Relaxed structures from a DFT study of the reaction AlMe* → Al* + Me* (further dissociation; following AlMe3 → AlMe2* + Me* and then AlMe2* → AlMe* + Me*; the grafted Al is bonded to four Mo of the surface) on bare Mo(110)

They can include metastable forms and reference structures, such as a clean host or a free molecule. Learned potentials proposed many of the starting structures, and made any amorphous part.

A slab (AlC3H9Mo64), relaxed in r2SCAN+rVV10 with the first 32 atoms held:
77
Lattice="10.8912 0 0 -3.6304 10.2683 0 0 0 25" pbc="T T F"
Mo 0.908 1.284 6
Mo 3.63 1.284 6
Mo 6.353 1.284 6
Mo 9.076 1.284 6
Mo 0 3.851 6
Mo 2.723 3.851 6
Mo 5.446 3.851 6
Mo 8.168 3.851 6
Mo -0.908 6.418 6
Mo 1.815 6.418 6
Mo 4.538 6.418 6
Mo 7.261 6.418 6
Mo -1.815 8.985 6
Mo 0.908 8.985 6
Mo 3.63 8.985 6
Mo 6.353 8.985 6
Mo 0 0 8.223
Mo 2.723 0 8.223
Mo 5.446 0 8.223
Mo 8.168 0 8.223
Mo -0.908 2.567 8.223
Mo 1.815 2.567 8.223
Mo 4.538 2.567 8.223
Mo 7.261 2.567 8.223
Mo -1.815 5.134 8.223
Mo 0.908 5.134 8.223
Mo 3.63 5.134 8.223
Mo 6.353 5.134 8.223
Mo -2.723 7.701 8.223
Mo 0 7.701 8.223
Mo 2.723 7.701 8.223
Mo 5.446 7.701 8.223
Mo 3.623 1.272 10.445
Mo 6.357 1.289 10.44
Mo 9.083 1.257 10.439
Mo 2.734 3.869 10.441
Mo -0.909 6.403 10.448
Mo 1.826 6.411 10.439
Mo 7.267 6.427 10.445
Mo 0.906 8.981 10.45
Mo 3.638 8.98 10.448
Mo 6.339 8.977 10.44
Mo 0.912 1.277 10.462
Mo 0.006 3.848 10.462
Mo 5.44 3.856 10.454
Mo 8.172 3.856 10.466
Mo 4.539 6.416 10.471
Mo -1.828 8.993 10.467
Mo 8.218 0.004 12.599
Mo 0.024 0.052 12.625
Mo 5.489 0.069 12.571
Mo 1.851 2.498 12.601
Mo 7.312 2.535 12.561
Mo 4.56 2.608 12.619
Mo 9.939 2.636 12.626
Mo 0.915 5.047 12.621
Mo 3.582 5.137 12.627
Mo 6.35 5.098 12.628
Mo 9.024 5.151 12.626
Mo -0.045 7.662 12.568
Mo 2.724 7.69 12.634
Mo 5.44 7.727 12.577
Mo 8.158 7.695 12.581
Mo -0.847 10.236 12.71
C 1.446 0.911 14.349
C -0.635 4.29 14.361
C 4.823 4.295 14.355
Al 1.031 8.913 14.52
H 0.463 0.53 14.73
H 1.514 1.961 14.731
H 0.344 4.681 14.737
H 5.798 4.702 14.73
H -0.711 3.254 14.774
H 4.79 3.253 14.757
H 2.209 0.351 14.93
H 4.052 4.849 14.928
H -1.4 4.867 14.918

A slab (AlC3H9Mo64), relaxed in r2SCAN+rVV10 with the first 32 atoms held:
77
Lattice="10.8912 0 0 -3.6304 10.2683 0 0 0 25" pbc="T T F"
Mo 0.908 1.284 6
Mo 3.63 1.284 6
Mo 6.353 1.284 6
Mo 9.076 1.284 6
Mo 0 3.851 6
Mo 2.723 3.851 6
Mo 5.446 3.851 6
Mo 8.168 3.851 6
Mo -0.908 6.418 6
Mo 1.815 6.418 6
Mo 4.538 6.418 6
Mo 7.261 6.418 6
Mo -1.815 8.985 6
Mo 0.908 8.985 6
Mo 3.63 8.985 6
Mo 6.353 8.985 6
Mo 0 0 8.223
Mo 2.723 0 8.223
Mo 5.446 0 8.223
Mo 8.168 0 8.223
Mo -0.908 2.567 8.223
Mo 1.815 2.567 8.223
Mo 4.538 2.567 8.223
Mo 7.261 2.567 8.223
Mo -1.815 5.134 8.223
Mo 0.908 5.134 8.223
Mo 3.63 5.134 8.223
Mo 6.353 5.134 8.223
Mo -2.723 7.701 8.223
Mo 0 7.701 8.223
Mo 2.723 7.701 8.223
Mo 5.446 7.701 8.223
Mo 3.635 1.276 10.429
Mo 6.35 1.294 10.444
Mo 9.066 1.278 10.428
Mo -0.918 6.408 10.447
Mo 1.823 6.418 10.426
Mo 7.269 6.415 10.43
Mo 3.639 8.988 10.444
Mo 0.918 1.279 10.476
Mo 0.004 3.847 10.455
Mo 2.723 3.849 10.467
Mo 5.438 3.854 10.458
Mo 8.167 3.85 10.465
Mo 4.541 6.413 10.467
Mo -1.818 8.99 10.469
Mo 0.904 8.991 10.451
Mo 6.361 8.978 10.466
Mo 10.868 0.003 12.604
Mo 5.461 0.067 12.57
Mo 1.847 2.543 12.611
Mo 7.346 2.537 12.564
Mo -0.884 2.59 12.629
Mo 4.534 2.605 12.629
Mo 0.91 5.088 12.619
Mo 3.623 5.141 12.624
Mo 6.346 5.114 12.632
Mo 8.989 5.191 12.58
Mo 0.003 7.604 12.564
Mo -2.707 7.723 12.649
Mo 2.739 7.682 12.626
Mo 5.42 7.714 12.576
Mo 4.563 10.263 12.587
Mo -0.884 10.243 12.719
C 0.607 3.412 14.343
C 4.842 4.295 14.366
C -2.567 9.438 14.378
Al 1.081 8.872 14.514
H -0.366 3.017 14.737
H 0.661 4.455 14.743
H 5.822 4.699 14.734
H 4.815 3.247 14.754
H -2.591 8.394 14.777
H -1.607 9.853 14.782
H 1.385 2.852 14.901
H -3.373 9.974 14.918
H 4.08 4.84 14.955
